Relaxed point defects in Ta5Rh (C2/m)

Each is one defect in a periodic cell, named by the atoms that it adds and removes. Nearby atoms may have rearranged, and its site needn't be the most stable one. Unless it was free, the lattice is the bulk crystal's, which may come from another functional.

One Ta vacancy (Rh9Ta44), relaxed in r2SCAN:
53
Lattice="0 -9.9026 0 8.1905 0 6.0789 -7.2141 4.9513 6.0959" pbc="T T T"
Ta 0 -6.572 0
Ta 0 -3.331 0
Ta 0.96 -8.308 1.965
Ta 1.003 -4.951 2.047
Ta 0.96 -1.594 1.965
Rh 4.095 -8.228 3.039
Rh -1.046 -6.617 3.045
Rh 4.095 -4.951 3.039
Rh -1.046 -3.285 3.045
Rh 4.095 -1.674 3.039
Rh -1.049 0 3.049
Ta 2.049 -6.608 4.042
Ta 2.049 -3.295 4.042
Ta 2.034 0 4.026
Ta -3.093 -4.951 4.074
Ta -3.095 -1.662 4.055
Ta -3.095 1.662 4.055
Ta -5.156 0 5.048
Ta 5.043 0 5.013
Ta 5.117 -6.615 5.06
Ta -0.042 -4.951 5.056
Ta -5.226 -3.369 5.105
Ta 5.117 -3.288 5.06
Ta -0.035 -1.655 5.05
Ta -0.035 1.655 5.05
Ta -5.226 3.369 5.105
Ta 3.057 -8.241 6.082
Ta 3.059 -4.951 6.085
Ta -2.081 -3.29 6.093
Ta 3.057 -1.662 6.082
Ta -2.082 0 6.09
Ta -2.081 3.29 6.093
Ta 6.203 -8.32 7.069
Ta 1.011 -6.606 7.125
Ta 6.132 -4.951 7.127
Ta 1.011 -3.297 7.125
Ta -4.14 -1.663 7.115
Ta 6.203 -1.582 7.069
Ta 1.019 0 7.118
Ta -4.14 1.663 7.115
Ta -4.066 -4.951 7.161
Ta 4.071 -6.613 8.119
Ta -1.057 -4.951 8.149
Ta 4.071 -3.29 8.119
Ta -1.072 -1.657 8.133
Ta 4.07 0 8.1
Ta -1.072 1.657 8.133
Rh 2.025 -4.951 9.126
Rh 2.022 -1.666 9.13
Rh 2.022 1.666 9.13
Ta -0.027 0 10.128
Ta 0.016 -3.357 10.21
Ta 0.016 3.357 10.21

One Rh vacancy (Rh8Ta45), relaxed in r2SCAN:
53
Lattice="0 -9.9026 0 8.1905 0 6.0789 -7.2141 4.9513 6.0959" pbc="T T T"
Ta -0.003 -6.602 0.007
Ta -0.003 -3.3 0.007
Ta 0.943 -8.279 2.044
Ta 1.018 -4.951 2.021
Ta 0.943 -1.623 2.044
Rh -1.04 -6.542 3.045
Rh -1.04 -3.36 3.045
Ta 2.05 -6.604 4.046
Ta 2.05 -3.299 4.046
Ta -3.023 -1.623 4.046
Ta -3.023 1.623 4.046
Ta -3.097 -4.951 4.069
Ta 2.116 0 4.052
Ta -0.047 -1.608 4.993
Ta -0.047 1.608 4.993
Ta 5.104 -6.61 5.059
Ta -0.022 -4.951 5.067
Ta -5.163 -3.287 5.058
Ta 5.104 -3.293 5.059
Ta -5.154 0 5.062
Ta 5.107 0 5.075
Ta -5.163 3.287 5.058
Ta 3.056 -8.238 6.085
Ta -2.076 -6.602 6.083
Ta 3.056 -4.951 6.085
Ta -2.076 -3.3 6.083
Ta 3.056 -1.665 6.085
Ta -2.082 0 6.119
Ta 1.007 -6.61 7.11
Ta -4.139 -4.951 7.124
Ta 6.133 -4.951 7.102
Ta 1.007 -3.293 7.11
Ta -4.131 -1.664 7.128
Ta 1.004 0 7.094
Ta -4.131 1.664 7.128
Ta 6.158 -8.295 7.177
Ta 6.158 -1.608 7.177
Ta 4.061 -6.604 8.123
Ta -1.082 -4.951 8.123
Ta 4.061 -3.299 8.123
Ta -1.07 -1.655 8.121
Ta 3.995 0 8.117
Ta -1.07 1.655 8.121
Rh 2.012 -4.951 9.133
Rh -3.106 -3.292 9.134
Rh 2.004 -1.659 9.131
Rh -3.114 0 9.132
Rh 2.004 1.659 9.131
Rh -3.106 3.292 9.134
Ta -0.033 -3.297 10.144
Ta -0.021 0 10.142
Ta -0.033 3.297 10.144
Ta 0.979 -4.951 12.146

Cu in place of one Ta atom (CuRh9Ta44), relaxed in r2SCAN:
54
Lattice="0 -9.9026 0 8.1905 0 6.0789 -7.2141 4.9513 6.0959" pbc="T T T"
Ta 0 -6.596 0
Ta 0 -3.306 0
Cu 0 0 0
Ta 0.974 -8.273 2.012
Ta 1.006 -4.951 2.041
Ta 0.974 -1.63 2.012
Rh 4.095 -8.256 3.039
Rh -1.045 -6.585 3.048
Rh 4.095 -4.951 3.039
Rh -1.045 -3.318 3.048
Rh 4.095 -1.647 3.039
Rh -1.039 0 3.041
Ta 2.044 0 4.036
Ta 2.055 -6.6 4.057
Ta -3.1 -4.951 4.07
Ta 2.055 -3.302 4.057
Ta -3.083 -1.655 4.052
Ta -3.083 1.655 4.052
Ta 5.094 0 5.038
Ta 5.113 -6.611 5.053
Ta -0.043 -4.951 5.066
Ta -5.203 -3.33 5.073
Ta 5.113 -3.291 5.053
Ta -0.034 -1.658 5.051
Ta -5.16 0 5.061
Ta -0.034 1.658 5.051
Ta -5.203 3.33 5.073
Ta 3.067 -8.248 6.082
Ta 3.057 -4.951 6.084
Ta -2.091 -3.297 6.093
Ta 3.067 -1.654 6.082
Ta -2.081 0 6.091
Ta -2.091 3.297 6.093
Ta 6.18 -8.281 7.101
Ta 1.011 -6.609 7.124
Ta -4.118 -4.951 7.137
Ta 6.137 -4.951 7.114
Ta 1.011 -3.294 7.124
Ta -4.137 -1.66 7.122
Ta 6.18 -1.621 7.101
Ta 1.019 0 7.109
Ta -4.137 1.66 7.122
Ta 4.059 -6.607 8.123
Ta -1.068 -4.951 8.139
Ta 4.059 -3.296 8.123
Ta -1.078 -1.649 8.118
Ta 4.076 0 8.105
Ta -1.078 1.649 8.118
Rh 2.016 -4.951 9.133
Rh 2.021 -1.633 9.127
Rh 2.021 1.633 9.127
Ta -0.029 0 10.134
Ta 0.003 -3.321 10.163
Ta 0.003 3.321 10.163

Cu in place of one Rh atom (CuRh8Ta45), relaxed in r2SCAN:
54
Lattice="0 -9.9026 0 8.1905 0 6.0789 -7.2141 4.9513 6.0959" pbc="T T T"
Ta -0.011 0 0.016
Ta 0.981 -8.242 2.036
Ta 1.02 -4.951 2.021
Ta 0.981 -1.66 2.036
Rh 4.097 -8.258 3.042
Rh -1.04 -6.535 3.045
Rh -1.04 -3.367 3.045
Rh 4.097 -1.645 3.042
Cu -1.04 0 3.045
Ta 2.054 -6.598 4.049
Ta 2.054 -3.304 4.049
Ta -3.1 -4.951 4.069
Ta -3.06 -1.66 4.054
Ta 2.056 0 4.053
Ta -3.06 1.66 4.054
Ta 5.098 -6.604 5.043
Ta 5.098 -3.299 5.043
Ta -0.033 -1.658 5.037
Ta -0.033 1.658 5.037
Ta -0.024 -4.951 5.073
Ta -5.175 -3.3 5.068
Ta -5.157 0 5.055
Ta 5.103 0 5.065
Ta -5.175 3.3 5.068
Ta 3.056 -8.249 6.085
Ta -2.08 -6.595 6.093
Ta 3.056 -4.951 6.085
Ta -2.08 -3.308 6.093
Ta 3.056 -1.653 6.085
Ta -2.068 0 6.074
Ta 6.145 -8.245 7.132
Ta 1.013 -6.604 7.126
Ta -4.136 -4.951 7.131
Ta 6.135 -4.951 7.096
Ta 1.013 -3.299 7.126
Ta -4.118 -1.652 7.119
Ta 6.145 -1.658 7.132
Ta 1.009 0 7.104
Ta -4.118 1.652 7.119
Ta 4.057 -6.598 8.12
Ta -1.08 -4.951 8.128
Ta 4.057 -3.304 8.12
Ta -1.076 -1.651 8.116
Ta 4.055 0 8.116
Ta -1.076 1.651 8.116
Rh 2.009 -4.951 9.14
Rh 2.014 -1.645 9.127
Rh -3.112 0 9.125
Rh 2.014 1.645 9.127
Ta -0.026 -3.3 10.149
Ta -0.023 0 10.137
Ta -0.026 3.3 10.149
Ta 0.977 -1.644 12.172
Ta 0.977 1.644 12.172

One interstitial H atom (HRh6Ta30), relaxed in r2SCAN with the lattice free:
37
Lattice="-3.0641 -4.9521 -6.0922 6.1283 0 12.1845 -10.2932 0 0.0088" pbc="T T T"
Ta -2.053 -3.31 -4.065
Rh -9.248 -3.304 -3.045
Ta -6.152 -3.308 -2.036
Ta -11.302 -1.656 -2.028
Ta -3.093 -3.306 -1.036
Ta -8.239 -1.652 -1.032
Ta -0.003 -3.303 -0.008
Ta -5.135 -1.65 -0.007
Ta -10.288 -0.004 0.004
Ta -7.166 -3.251 1.044
Ta -2.043 -1.654 1.026
Ta -7.187 -0.004 1.031
Ta -4.127 -3.303 2.031
Ta 1.012 -1.65 2.027
Ta -4.129 -0.004 2.026
Rh -1.043 -3.287 3.04
Rh -6.184 -1.656 3.047
Rh -1.039 -0.004 3.042
Ta -8.238 -3.304 4.064
Ta -3.088 -1.652 4.056
Ta -8.241 -0.004 4.06
Ta -5.194 -0.004 5.005
Ta -5.175 -3.308 5.06
Ta -0.029 -1.653 5.056
Ta -2.071 -3.31 6.085
Ta 3.061 -1.657 6.084
Ta -2.07 -0.004 6.097
H -4.899 -0.004 6.868
Ta 1.021 -3.306 7.119
Ta -4.101 -1.709 7.137
Ta 1.016 -0.004 7.121
Ta -1.063 -1.657 8.124
Ta 4.027 -0.004 8.163
Rh 2.021 -1.673 9.132
Rh -3.112 -0.004 9.158
Ta -0.019 -0.004 10.147
Ta 3.032 -0.004 11.154

One interstitial Be atom (BeRh12Ta60), relaxed in r2SCAN with the lattice free:
73
Lattice="2.086 9.9224 -6.1078 -4.1721 0 12.2156 6.1387 0 12.2067" pbc="T T T"
Ta 2.051 4.962 -1.031
Ta 2.046 8.266 -1.043
Ta 3.115 6.602 1.025
Ta 1.007 1.648 2.043
Ta 1.034 4.921 2.033
Ta 1.082 8.266 1.999
Rh 4.111 4.961 3.051
Rh 4.111 8.266 3.051
Ta 2.069 3.293 4.068
Ta 2.056 6.609 4.067
Ta -0.035 1.649 5.077
Ta -0.013 4.916 5.107
Ta 5.107 6.602 5.076
Ta 0.018 8.266 5.171
Ta 3.066 1.649 6.106
Ta 3.07 4.962 6.103
Ta -2.083 6.609 6.106
Ta 3.07 8.266 6.107
Ta 1.029 0.008 7.133
Ta 1.026 3.305 7.147
Ta 6.176 8.266 7.144
Ta 1.026 6.6 7.171
Ta 4.079 0.002 8.142
Ta -1.052 1.69 8.141
Ta 4.066 3.318 8.141
Ta 4.082 6.616 8.14
Ta 4.082 9.917 8.14
Ta -1.079 4.962 8.151
Ta -1.093 8.266 8.158
Rh 2.025 1.65 9.158
Rh 2.025 4.969 9.158
Rh 7.18 6.581 9.154
Rh 2.025 8.266 9.158
Ta -0.03 0.002 10.175
Ta 5.102 1.69 10.176
Ta -0.017 3.318 10.175
Ta 5.128 4.962 10.166
Ta -0.032 6.616 10.177
Ta 5.143 8.266 10.159
Ta -0.032 9.917 10.177
Ta 3.023 6.6 11.145
Ta 3.021 0.008 11.184
Ta -2.099 1.694 11.214
Ta 3.024 3.305 11.169
Ta -4.17 0.002 12.214
Ta 0.984 1.649 12.211
Ta 6.137 3.305 12.208
Ta 0.98 4.962 12.214
Ta 6.133 6.609 12.21
Ta 0.98 8.266 12.21
Ta 4.031 8.266 13.146
Ta 4.085 1.649 13.24
Ta 4.063 4.916 13.21
Ta -1.06 0.01 13.279
Ta -1.06 3.305 13.255
Ta 1.98 3.293 14.249
Ta 1.993 6.609 14.25
Rh 5.094 0.029 15.262
Rh -0.061 1.642 15.266
Rh 5.094 3.271 15.262
Rh 5.094 6.255 15.262
Be 5.094 8.266 15.262
Ta 3.042 1.648 16.274
Ta 3.016 4.921 16.284
Ta 2.967 8.266 16.318
Ta 0.937 0.01 17.253
Ta 0.938 3.305 17.277
Ta 4.047 0.002 18.318
Ta 4.051 3.305 18.316
Ta 1.977 1.694 19.318
Ta 1.999 4.962 19.348
Rh 3.008 0.355 21.37
Rh 3.008 3.34 21.37

One interstitial He atom (HeRh12Ta60), relaxed in r2SCAN with the lattice free:
73
Lattice="2.0804 9.9199 -6.0953 -4.1607 0 12.1906 6.1389 0 12.1876" pbc="T T T"
Ta 2.051 4.961 -1.031
Ta 2.036 8.26 -1.034
Ta 3.089 6.611 1.032
Ta 3.089 9.91 1.032
Ta 1.012 1.637 2.033
Ta 1.033 4.919 2.032
Ta 0.984 8.26 2.054
Rh 4.096 8.26 3.044
Rh -0.93 6.301 3.08
Ta 2.076 3.279 4.058
Ta 2.075 6.596 4.054
Ta -0.017 8.26 5.035
Ta -0.029 1.64 5.064
Ta -0.005 4.918 5.081
Ta 5.109 6.597 5.063
Ta 3.064 1.645 6.087
Ta 3.072 4.953 6.094
Ta -2.074 6.601 6.077
Ta 3.067 8.26 6.09
Ta 1.027 3.302 7.128
Ta 1.018 6.613 7.119
Ta 6.168 8.26 7.126
Ta 1.018 9.907 7.119
Ta 4.052 0.009 8.118
Ta -1.047 1.681 8.127
Ta 4.071 3.308 8.126
Ta -1.068 4.964 8.128
Ta 4.075 6.61 8.125
Ta -1.085 8.26 8.12
Ta 4.075 9.91 8.125
Rh 2.03 1.659 9.137
Rh 2.03 4.971 9.134
Rh 7.177 6.592 9.135
Rh 2.024 8.26 9.133
Rh -3.01 0.299 9.176
Ta -0.005 0.004 10.149
Ta 5.126 1.671 10.147
Ta -0.027 6.614 10.149
Ta 5.137 8.26 10.142
Ta -0.027 9.907 10.149
Ta -0.004 3.321 10.154
Ta 5.131 4.96 10.15
Ta 3.038 3.303 11.15
Ta 3.026 6.601 11.133
Ta 3.028 0.004 11.158
Ta -2.086 1.683 11.177
Ta -4.155 0 12.173
Ta 0.991 1.648 12.189
Ta 6.137 3.301 12.187
Ta 0.983 4.956 12.183
Ta 6.13 6.6 12.197
Ta 0.976 8.26 12.181
Ta 4.058 8.26 13.124
Ta 4.088 1.644 13.213
Ta -1.054 3.299 13.223
Ta 4.075 4.933 13.208
Ta 1.991 3.293 14.221
Ta 1.972 6.592 14.214
He 4.368 8.26 15.01
Rh 5.097 0.009 15.231
Rh -0.05 1.63 15.229
Rh 5.091 3.247 15.23
Rh -0.05 4.941 15.232
Ta 3.05 1.641 16.246
Ta 3.045 4.93 16.242
Ta 2.98 8.26 16.308
Ta 0.945 0 17.228
Ta 0.957 3.297 17.245
Ta 4.049 0.001 18.292
Ta 4.057 3.3 18.282
Ta 1.994 1.667 19.303
Ta 2.008 4.957 19.308
Rh 3.01 3.354 21.325

One interstitial O atom (ORh12Ta60), relaxed in r2SCAN with the lattice free:
73
Lattice="2.0915 9.8963 -6.1339 -4.183 0 12.2679 6.0885 0 12.2362" pbc="T T T"
Rh 1.059 6.594 -3.071
Rh 1.071 9.894 -3.077
Ta 2.039 4.953 -1.059
Ta 2.062 8.25 -1.046
Ta 0.005 3.304 0.002
Ta 3.08 6.596 1.012
Ta 3.066 9.894 1.054
Ta 1.019 1.656 2.035
Ta 0.992 4.956 2.039
Ta 0.981 8.244 2.04
Ta 5.862 9.894 2.321
Rh 4.087 4.952 3.045
Rh -1.033 3.299 3.063
Rh 4.054 8.077 3.067
Rh -1.046 9.894 3.083
Ta 2.039 3.303 4.065
Ta 2.017 6.577 4.08
Ta 2.085 9.894 4.062
Ta -0.029 1.643 5.087
Ta -0.053 4.939 5.075
Ta 5.095 6.573 5.093
Ta -0.035 8.252 5.087
Ta 5.073 9.894 5.129
Ta 3.055 1.618 6.113
Ta 3.048 4.921 6.112
Ta -2.086 6.589 6.136
Ta 3.032 8.214 6.11
Ta -2.072 9.894 6.142
Ta 0.988 3.297 7.146
Ta 0.989 6.565 7.133
Ta 6.155 8.232 7.149
Ta 1.027 9.894 7.179
Ta 4.062 6.571 8.144
Ta 4.061 9.894 8.105
Ta -1.11 1.649 8.174
Ta 4.058 3.293 8.169
Ta -1.099 4.937 8.173
Ta -1.072 8.237 8.169
Rh 1.993 8.075 9.145
Rh 1.963 1.816 9.201
Rh 1.995 4.941 9.179
Ta 5.088 1.666 10.222
Ta -0.075 3.315 10.214
Ta 5.102 4.943 10.188
Ta -0.053 6.589 10.199
Ta 5.12 8.229 10.159
Ta -0.035 9.894 10.177
Ta 2.979 9.894 10.816
Ta -2.126 1.641 11.221
Ta 3.004 3.32 11.227
Ta 3.027 6.591 11.203
Ta 0.94 1.679 12.244
Ta 0.956 4.971 12.246
Ta 6.09 6.606 12.225
Ta 0.963 8.274 12.247
Ta 6.085 9.894 12.218
O 2.589 9.894 12.806
Ta 4.064 1.66 13.283
Ta -1.103 3.328 13.266
Ta 4.052 4.973 13.283
Ta 4.008 8.275 13.262
Ta 1.97 3.322 14.278
Ta 1.966 6.599 14.303
Rh -0.099 1.817 15.279
Rh 5.034 6.622 15.286
Ta 3.028 1.664 16.292
Ta 3.011 4.949 16.322
Ta 2.997 8.226 16.356
Ta 0.936 3.301 17.336
Ta 3.998 3.286 18.359
Ta 1.917 1.618 19.396
Ta 1.961 4.92 19.417
Rh 2.943 3.271 21.42

One interstitial B atom (BRh12Ta60), relaxed in r2SCAN with the lattice free:
73
Lattice="2.0729 9.8902 -6.094 -4.1459 0 12.1881 6.1994 0 12.2132" pbc="T T T"
Ta 2.039 8.236 -1.056
Ta 0.018 3.301 -0.003
Ta 0.004 6.587 -0.015
Ta 3.103 6.572 1.005
Ta 3.066 9.888 1
Ta 1.021 1.639 2.013
Ta 1.018 4.926 2.019
Ta 1.042 8.207 2.03
Ta 5.835 9.888 2.013
Rh -1.03 6.553 3.035
Rh 4.115 8.072 3.044
Rh -0.668 9.888 3.154
Ta 2.08 3.293 4.042
Ta 2.207 9.888 4.024
Ta 2.083 6.559 4.064
Ta -0.034 1.649 5.038
Ta -0.017 4.94 5.051
Ta 5.172 6.577 5.077
Ta 0.043 8.226 5.074
Ta 5.155 9.888 5.062
Ta 3.062 1.679 6.047
Ta -2.069 3.298 6.079
Ta 3.108 4.945 6.091
Ta -2.055 6.584 6.091
Ta 3.123 8.227 6.098
Ta -2.046 9.888 6.067
Ta 1.03 3.313 7.099
Ta 1.055 6.586 7.127
Ta 6.23 8.242 7.128
Ta 1.069 9.888 7.126
Ta -1.031 1.678 8.124
Ta 4.113 3.324 8.113
Ta -1.055 4.959 8.113
Ta 4.13 6.598 8.134
Ta -1.052 8.246 8.108
Ta 4.125 9.888 8.138
Rh 2.042 1.813 9.138
Rh -3.103 3.332 9.129
Rh 2.072 4.957 9.138
Rh 2.072 8.234 9.137
Rh 7.23 9.888 9.147
Rh 7.234 6.599 9.15
Ta 5.188 1.659 10.15
Ta 0.008 6.592 10.136
Ta -0.006 9.888 10.123
Ta 0.01 3.326 10.158
Ta 5.196 4.948 10.162
Ta 5.178 8.247 10.17
Ta -2.09 4.945 11.145
Ta 3.085 6.586 11.15
Ta 3.052 9.888 11.15
Ta -2.03 1.659 11.168
Ta 3.099 3.308 11.171
Ta 0.989 8.206 12.141
Ta 1.05 1.658 12.192
Ta 1.035 4.94 12.185
Ta 6.183 9.888 12.219
Ta 4.157 1.643 13.222
Ta -1.018 3.299 13.221
Ta 4.153 4.945 13.227
Ta 4.098 8.248 13.246
Ta 2.057 3.287 14.228
Ta 2.04 6.561 14.207
B 3.695 9.888 14.783
Rh -0.001 1.651 15.231
Rh 5.161 3.286 15.244
Rh 0 4.928 15.232
Ta 3.115 8.226 16.244
Ta 3.105 1.638 16.264
Ta 3.123 4.937 16.256
Ta 1.012 3.298 17.244
Ta 2.025 1.637 19.34
Ta 2.08 4.94 19.321

One interstitial Cl atom (ClRh12Ta60), relaxed in r2SCAN with the lattice free:
73
Lattice="2.0818 9.9867 -6.1138 -4.1637 0 12.2275 6.1345 0 12.2215" pbc="T T T"
Ta 2.056 4.999 -1.03
Ta 2.039 8.32 -1.043
Ta 0.001 0.024 0.006
Ta 3.109 6.649 1.029
Ta 1.013 1.651 2.046
Ta 1.052 4.928 2.029
Ta 1.067 8.32 2.014
Rh 4.107 8.32 3.055
Ta 2.073 3.298 4.074
Ta 2.073 6.625 4.075
Ta -0.026 1.654 5.084
Ta 0.001 4.924 5.127
Ta 5.104 6.649 5.081
Ta 0.01 8.32 5.147
Ta 3.065 1.659 6.106
Ta 3.066 4.995 6.117
Ta -2.081 6.629 6.12
Ta 3.067 8.32 6.112
Ta 1.027 0.004 7.143
Ta 6.157 4.999 7.139
Ta 1.036 3.329 7.164
Ta 1.026 6.651 7.171
Ta 6.174 8.32 7.153
Ta 4.058 0.028 8.148
Ta -1.03 1.726 8.143
Ta 4.058 3.355 8.15
Ta -1.069 5.002 8.16
Ta 4.077 6.666 8.154
Ta -1.094 8.32 8.162
Ta 4.077 9.974 8.154
Rh 2.025 1.671 9.169
Rh 2.025 5.02 9.169
Rh 7.174 6.62 9.166
Rh 2.025 8.32 9.169
Ta -0.009 0.028 10.189
Ta 5.079 1.726 10.195
Ta -0.009 3.355 10.188
Ta 5.119 5.002 10.178
Ta -0.027 6.666 10.184
Ta 5.144 8.32 10.176
Ta -0.027 9.974 10.184
Ta 3.022 0.004 11.195
Ta -2.081 1.729 11.241
Ta 3.014 3.329 11.173
Ta 3.024 6.651 11.166
Ta 0.985 1.659 12.231
Ta 6.133 3.327 12.223
Ta 0.983 4.995 12.22
Ta 6.131 6.629 12.218
Ta 0.983 8.32 12.226
Ta 4.049 4.924 13.211
Ta 4.039 8.32 13.19
Ta -1.056 0.002 13.285
Ta 4.076 1.654 13.253
Ta -1.046 3.324 13.278
Ta 1.976 3.298 14.264
Ta 1.976 6.625 14.262
Rh 5.092 0.034 15.279
Rh -0.057 1.633 15.282
Rh 5.092 3.24 15.279
Rh -0.057 4.982 15.282
Rh 5.092 6.131 15.279
Cl 5.092 8.32 15.279
Ta 3.037 1.651 16.291
Ta 2.998 4.928 16.308
Ta 2.983 8.32 16.324
Ta 0.942 0.002 17.28
Ta 0.932 3.324 17.287
Ta 4.049 0.024 18.331
Ta 4.051 3.327 18.336
Ta 1.967 1.729 19.324
Rh 3.01 0.522 21.393
Rh 3.01 3.413 21.393
